Relaxed structures: Y0.5Bi0.5ScO3/Ba0.5Sr0.5TiO3 on K0.5Ag0.5NbO3(001)

Each layer is strained to the substrate's lattice, and an alloy is one ordered cell. In a superlattice, the layers' middles were held while the interfaces relaxed.

A superlattice of the two layers (Ba5Bi6O72Sc13Sr6Ti11Y7), relaxed in r2SCAN:
120
Lattice="5.603 0 0 0 5.603 0 0 0 47.7041" pbc="T T T"
O 4.025 1.1 0.048
O 4.63 3.919 0.152
O 0.107 0.051 1.93
O 2.625 2.802 2.013
Ba 2.798 5.576 1.986
Sr 0.029 2.75 2.094
O 4.184 1.432 3.904
Ti 2.863 2.782 3.931
O 4.173 4.178 3.892
Ti 0.075 5.583 3.944
O 1.344 1.39 4.004
O 1.307 4.174 3.991
Sr 0.02 2.793 5.948
O 2.802 2.804 5.92
Ba 2.813 5.597 5.922
O 5.565 5.6 5.915
Ti 0 0 7.883
O 1.379 1.422 7.882
O 4.224 1.423 7.883
Ti 2.801 2.801 7.883
O 1.379 4.18 7.882
O 4.224 4.181 7.883
O 0 0 9.853
Ba 2.802 0 9.853
Sr 0 2.802 9.853
O 2.801 2.802 9.853
Ti 0 0 11.824
O 1.379 1.422 11.824
O 4.224 1.423 11.823
Ti 2.801 2.801 11.824
O 1.379 4.18 11.824
O 4.224 4.181 11.824
O 0 0 13.794
Ba 2.801 0 13.794
Sr 0 2.801 13.794
O 2.802 2.801 13.794
O 1.341 1.404 15.734
O 1.326 4.171 15.727
Ti 0.076 0.003 15.788
O 4.185 1.439 15.821
Ti 2.852 2.81 15.783
O 4.168 4.172 15.817
Ba 2.804 0.017 17.746
Sr 0.025 2.805 17.664
O 0.108 5.586 17.749
O 2.623 2.807 17.765
O 4.197 1.324 19.545
O 4.384 4.044 19.521
Ti 5.553 0.125 19.776
Ti 2.904 2.951 19.76
O 1.366 1.403 19.986
O 1.647 4.334 20.05
O 3.222 2.599 21.598
Sr 0.072 3.002 21.616
O 5.053 5.518 21.616
Y 2.756 0.33 21.717
O 1.241 1.597 23.169
O 1.806 4.546 23.172
Sc 0.095 0.01 23.687
Sc 2.783 2.804 23.663
O 3.893 1.047 24.032
O 4.529 3.911 24.14
Bi 5.533 2.608 25.64
Y 2.921 5.33 25.609
O 0.739 0.145 25.677
O 2.176 3.119 25.66
O 3.868 1.077 27.14
O 4.488 3.94 27.1
Sc 0.016 0.009 27.667
Sc 2.815 2.81 27.667
O 1.143 1.675 28.213
O 1.753 4.53 28.183
Y 2.727 0.29 29.687
O 3.455 2.504 29.673
Bi 0.1 3.028 29.675
O 4.898 5.435 29.671
O 1.119 1.682 31.154
O 1.76 4.546 31.209
Sc 0 0 31.687
Sc 2.801 2.801 31.687
O 3.843 1.057 32.166
O 4.484 3.921 32.221
O 0.704 0.168 33.69
Bi 5.522 2.58 33.69
O 2.156 3.098 33.69
Y 2.874 5.313 33.69
O 3.843 1.057 35.213
O 4.484 3.921 35.158
Sc 0 0 35.692
Sc 2.801 2.801 35.692
O 1.119 1.682 36.225
O 1.76 4.546 36.17
Y 2.729 0.29 37.694
O 3.447 2.505 37.694
Bi 0.081 3.023 37.694
O 4.899 5.435 37.694
O 1.131 1.677 39.15
O 1.755 4.539 39.199
Sc 0.012 0.007 39.692
Sc 2.8 2.806 39.693
O 3.858 1.069 40.187
O 4.484 3.933 40.233
O 0.733 0.168 41.684
Bi 5.51 2.6 41.7
O 2.157 3.109 41.685
Y 2.907 5.32 41.715
O 3.879 1.064 43.243
O 4.499 3.94 43.159
Sc 0.064 0.017 43.663
Sc 2.783 2.809 43.678
O 1.798 4.564 44.157
O 1.184 1.647 44.267
O 3.412 2.576 45.65
Y 2.738 0.331 45.669
O 5.004 5.407 45.697
Bi 0.036 3.078 45.801
O 1.666 4.521 47.221
O 1.181 1.553 47.307
Ti 5.518 0.043 47.63
Sc 2.862 2.872 47.637
